Relaxed crystal structures

La2MgO4 (P42/ncm), relaxed in r2SCAN:
{"group": "P4_2/ncm", "origin": 2, "cell": {"a": 5.566, "c": 12.452}, "sites": [["La", "8i", 0.9902, 0.9902, 0.3625], ["Mg", "4d", 0, 0, 0], ["O", "4e", 0.25, 0.25, 0.979], ["O", "4a", 0.75, 0.25, 0], ["O", "8i", 0.0425, 0.0425, 0.1776]]}

La4Hf3O12 (R-3), relaxed in r2SCAN:
{"group": "R-3", "cell": {"a": 5.802, "c": 26.718}, "sites": [["La", "6c", 0, 0, 0.1393], ["La", "6c", 0, 0, 0.2826], ["Hf", "3a", 0, 0, 0], ["Hf", "6c", 0, 0, 0.4235], ["O", "18f", 0.249, 0.3372, 0.0418], ["O", "18f", 0.4188, 0.0175, 0.1229]]}

La5Sc3O12 (P-1), relaxed in r2SCAN:
{"group": "P-1", "cell": {"a": 5.749, "b": 5.936, "c": 8.426, "alpha": 90.59, "beta": 89.24, "gamma": 89.87}, "sites": [["La", "2i", 0.9869, 0.0527, 0.2633], ["La", "2i", 0.5193, 0.5467, 0.2651], ["La", "1d", 0.5, 0, 0], ["Sc", "1c", 0, 0.5, 0], ["Sc", "1f", 0.5, 0, 0.5], ["Sc", "1g", 0, 0.5, 0.5], ["O", "2i", 0.1171, 0.4536, 0.2541], ["O", "2i", 0.3866, 0.953, 0.27], ["O", "2i", 0.7118, 0.3202, 0.0757], ["O", "2i", 0.8296, 0.7937, 0.0743], ["O", "2i", 0.7085, 0.2952, 0.4455], ["O", "2i", 0.795, 0.7925, 0.4482]]}

La9Sc7O24 (P-1), relaxed in r2SCAN:
{"group": "P-1", "cell": {"a": 5.719, "b": 10.085, "c": 10.147, "alpha": 71.12, "beta": 89.81, "gamma": 89.79}, "sites": [["La", "1d", 0.5, 0, 0], ["La", "2i", 0.9827, 0.1587, 0.1114], ["La", "2i", 0.9938, 0.6468, 0.5969], ["La", "2i", 0.5137, 0.4096, 0.8479], ["La", "2i", 0.5132, 0.8908, 0.3621], ["Sc", "1h", 0.5, 0.5, 0.5], ["Sc", "2i", 0.0009, 0.2528, 0.7496], ["Sc", "2i", 0.4937, 0.2488, 0.2559], ["Sc", "1c", 0, 0.5, 0], ["Sc", "1b", 0, 0, 0.5], ["O", "2i", 0.1092, 0.3573, 0.8955], ["O", "2i", 0.1048, 0.8536, 0.3968], ["O", "2i", 0.3794, 0.1078, 0.1634], ["O", "2i", 0.4072, 0.6117, 0.6367], ["O", "2i", 0.71, 0.1984, 0.8735], ["O", "2i", 0.7003, 0.6724, 0.3757], ["O", "2i", 0.8237, 0.9294, 0.146], ["O", "2i", 0.8023, 0.4282, 0.6212], ["O", "2i", 0.7024, 0.3724, 0.0793], ["O", "2i", 0.7117, 0.8672, 0.5715], ["O", "2i", 0.8003, 0.6199, 0.8234], ["O", "2i", 0.79, 0.1223, 0.3309]]}

La13Sc11O36 (P-1), relaxed in r2SCAN:
{"group": "P-1", "cell": {"a": 5.706, "b": 17.568, "c": 8.178, "alpha": 90.23, "beta": 89.96, "gamma": 89.98}, "sites": [["La", "1d", 0.5, 0, 0], ["La", "2i", 0.986, 0.0187, 0.2643], ["La", "2i", 0.9901, 0.3503, 0.2482], ["La", "2i", 0.9904, 0.678, 0.2498], ["La", "2i", 0.5138, 0.1896, 0.2519], ["La", "2i", 0.5103, 0.5131, 0.2487], ["La", "2i", 0.5111, 0.8419, 0.258], ["Sc", "2i", 0.5013, 0.3358, -0.0027], ["Sc", "1f", 0.5, 0, 0.5], ["Sc", "2i", 0.5003, 0.3369, 0.4992], ["Sc", "2i", 0.0005, 0.1707, -0.0027], ["Sc", "1c", 0, 0.5, 0], ["Sc", "2i", -0.0012, 0.1697, 0.4975], ["Sc", "1g", 0, 0.5, 0.5], ["O", "2i", 0.1069, 0.1584, 0.2478], ["O", "2i", 0.0967, 0.4901, 0.25], ["O", "2i", 0.1034, 0.814, 0.2556], ["O", "2i", 0.4037, 0.3279, 0.2483], ["O", "2i", 0.4035, 0.6533, 0.2523], ["O", "2i", 0.3793, 0.98, 0.2689], ["O", "2i", 0.705, 0.1116, 0.0606], ["O", "2i", 0.7036, 0.4338, 0.0501], ["O", "2i", 0.6997, 0.7624, 0.0557], ["O", "2i", 0.8022, 0.2718, 0.0492], ["O", "2i", 0.7951, 0.5972, 0.0524], ["O", "2i", 0.8278, 0.9275, 0.0725], ["O", "2i", 0.7048, 0.1003, 0.438], ["O", "2i", 0.7062, 0.4326, 0.4465], ["O", "2i", 0.7037, 0.7629, 0.4531], ["O", "2i", 0.7935, 0.2671, 0.443], ["O", "2i", 0.7947, 0.5971, 0.4487], ["O", "2i", 0.8002, 0.9314, 0.4531]]}

La17Sc15O48 (P-1), relaxed in r2SCAN:
{"group": "P-1", "cell": {"a": 5.699, "b": 23.367, "c": 8.156, "alpha": 90.18, "beta": 89.99, "gamma": 89.99}, "sites": [["La", "1d", 0.5, 0, 0], ["La", "2i", 0.9861, 0.0142, 0.2641], ["La", "2i", 0.9898, 0.2642, 0.2475], ["La", "2i", 0.9893, 0.5101, 0.2501], ["La", "2i", 0.9901, 0.7578, 0.2506], ["La", "2i", 0.5135, 0.1429, 0.2512], ["La", "2i", 0.5105, 0.3868, 0.2487], ["La", "2i", 0.5107, 0.6336, 0.2503], ["La", "2i", 0.5108, 0.881, 0.258], ["Sc", "2i", 0.5014, 0.253, 0.9967], ["Sc", "1e", 0.5, 0.5, 0], ["Sc", "1f", 0.5, 0, 0.5], ["Sc", "2i", 0.5003, 0.2536, 0.4984], ["Sc", "1h", 0.5, 0.5, 0.5], ["Sc", "2i", 0.0001, 0.1285, 0.997], ["Sc", "2i", -0.0001, 0.3767, -0.0016], ["Sc", "2i", 0.9988, 0.1278, 0.497], ["Sc", "2i", 0.0003, 0.3766, 0.4994], ["O", "2i", 0.1064, 0.1192, 0.2473], ["O", "2i", 0.0971, 0.3693, 0.2488], ["O", "2i", 0.0978, 0.6154, 0.2512], ["O", "2i", 0.1033, 0.86, 0.256], ["O", "2i", 0.4035, 0.2469, 0.2476], ["O", "2i", 0.4023, 0.4921, 0.25], ["O", "2i", 0.4032, 0.739, 0.253], ["O", "2i", 0.3788, 0.9848, 0.2688], ["O", "2i", 0.7027, 0.0845, 0.0587], ["O", "2i", 0.7036, 0.3268, 0.0492], ["O", "2i", 0.7047, 0.5729, 0.0531], ["O", "2i", 0.6999, 0.821, 0.056], ["O", "2i", 0.8025, 0.2048, 0.0486], ["O", "2i", 0.7953, 0.4497, 0.0516], ["O", "2i", 0.7949, 0.6964, 0.0537], ["O", "2i", 0.829, 0.9456, 0.0717], ["O", "2i", 0.7044, 0.0755, 0.4376], ["O", "2i", 0.7061, 0.3257, 0.446], ["O", "2i", 0.705, 0.573, 0.4479], ["O", "2i", 0.7036, 0.8215, 0.4536], ["O", "2i", 0.7939, 0.2012, 0.4426], ["O", "2i", 0.7947, 0.4494, 0.4472], ["O", "2i", 0.7949, 0.6967, 0.4495], ["O", "2i", 0.8003, 0.9484, 0.4532]]}

La17Sc15O48 (P-1), relaxed in r2SCAN:
{"group": "P-1", "cell": {"a": 5.693, "b": 5.827, "c": 32.776, "alpha": 90.12, "beta": 89.66, "gamma": 89.99}, "sites": [["La", "1d", 0.5, 0, 0], ["La", "2i", 0.9915, 0.0476, 0.0693], ["La", "2i", 0.5328, 0.5428, 0.0705], ["La", "2i", 0.0193, 0.9514, 0.1923], ["La", "2i", 0.5021, 0.4517, 0.1927], ["La", "2i", 0.9958, 0.0428, 0.3152], ["La", "2i", 0.5167, 0.5428, 0.3153], ["La", "2i", 0.013, 0.9543, 0.4384], ["La", "2i", 0.4913, 0.4543, 0.4384], ["Sc", "1c", 0, 0.5, 0], ["Sc", "2i", 0.5075, -0.004, 0.1309], ["Sc", "2i", 0.0192, 0.4974, 0.1297], ["Sc", "2i", 0.5077, -0.0031, 0.2538], ["Sc", "2i", 0.0088, 0.4968, 0.2536], ["Sc", "2i", 0.5044, -0.0015, 0.3769], ["Sc", "2i", 0.004, 0.4985, 0.3769], ["Sc", "1f", 0.5, 0, 0.5], ["Sc", "1g", 0, 0.5, 0.5], ["O", "2i", 0.1277, 0.4546, 0.066], ["O", "2i", 0.3981, 0.9546, 0.0708], ["O", "2i", 0.914, 0.5294, 0.1917], ["O", "2i", 0.6082, 0.0294, 0.1924], ["O", "2i", 0.1044, 0.4645, 0.3153], ["O", "2i", 0.408, 0.9647, 0.3154], ["O", "2i", 0.9033, 0.5325, 0.4384], ["O", "2i", 0.6009, 0.0324, 0.4384], ["O", "2i", 0.7225, 0.3107, 0.0221], ["O", "2i", 0.826, 0.7878, 0.0212], ["O", "2i", 0.7216, 0.2896, 0.1178], ["O", "2i", 0.808, 0.7911, 0.118], ["O", "2i", 0.3084, 0.6994, 0.1444], ["O", "2i", 0.2181, 0.2036, 0.1441], ["O", "2i", 0.7111, 0.2942, 0.2663], ["O", "2i", 0.8043, 0.7936, 0.2663], ["O", "2i", 0.3055, 0.6998, 0.2413], ["O", "2i", 0.2115, 0.1994, 0.2413], ["O", "2i", 0.7087, 0.2944, 0.364], ["O", "2i", 0.8006, 0.7945, 0.364], ["O", "2i", 0.2997, 0.7026, 0.3897], ["O", "2i", 0.208, 0.2027, 0.3897], ["O", "2i", 0.7038, 0.2961, 0.5128], ["O", "2i", 0.7953, 0.7961, 0.5129]]}

La17Sc15O48 (P-1), relaxed in r2SCAN:
{"group": "P-1", "cell": {"a": 11.407, "b": 5.832, "c": 16.33, "alpha": 90.06, "beta": 89.83, "gamma": 89.95}, "sites": [["La", "1a", 0, 0, 0], ["La", "2i", 0.2534, 0.0484, 0.1313], ["La", "2i", 0.7348, 0.0478, 0.1271], ["La", "2i", 0.0066, 0.5429, 0.1358], ["La", "2i", 0.5091, 0.5462, 0.1258], ["La", "2i", 0.7561, 0.9543, 0.3767], ["La", "2i", 0.2553, 0.9554, 0.3767], ["La", "2i", 0.9963, 0.4547, 0.3777], ["La", "2i", 0.4949, 0.4553, 0.3762], ["Sc", "1d", 0.5, 0, 0], ["Sc", "2i", 0.2533, 0.5024, 0.003], ["Sc", "2i", -0.0011, -0.0005, 0.2542], ["Sc", "2i", 0.5016, -0.0012, 0.2532], ["Sc", "2i", 0.253, 0.5019, 0.2523], ["Sc", "2i", 0.7513, 0.4988, 0.2522], ["Sc", "1b", 0, 0, 0.5], ["Sc", "1f", 0.5, 0, 0.5], ["Sc", "2i", 0.2509, 0.5004, 0.5002], ["O", "2i", 0.7996, 0.461, 0.1249], ["O", "2i", 0.308, 0.4637, 0.1289], ["O", "2i", 0.9374, 0.9542, 0.1366], ["O", "2i", 0.4577, 0.9678, 0.1268], ["O", "2i", 0.2035, 0.5329, 0.3762], ["O", "2i", 0.6994, 0.5333, 0.376], ["O", "2i", 0.0497, 0.0313, 0.3772], ["O", "2i", 0.5502, 0.0338, 0.3762], ["O", "2i", 0.1088, 0.3206, 0.0388], ["O", "2i", 0.5974, 0.2987, 0.0263], ["O", "2i", 0.1671, 0.7969, 0.0358], ["O", "2i", 0.6486, 0.799, 0.0255], ["O", "2i", 0.104, 0.2946, 0.2286], ["O", "2i", 0.604, 0.2943, 0.2257], ["O", "2i", 0.1477, 0.7943, 0.227], ["O", "2i", 0.6493, 0.7949, 0.227], ["O", "2i", 0.8986, 0.7005, 0.2817], ["O", "2i", 0.3982, 0.7074, 0.2784], ["O", "2i", 0.8543, 0.2093, 0.2813], ["O", "2i", 0.3537, 0.2031, 0.2782], ["O", "2i", 0.1025, 0.2966, 0.5249], ["O", "2i", 0.6012, 0.2965, 0.5255], ["O", "2i", 0.1482, 0.7962, 0.525], ["O", "2i", 0.6478, 0.7969, 0.5257]]}
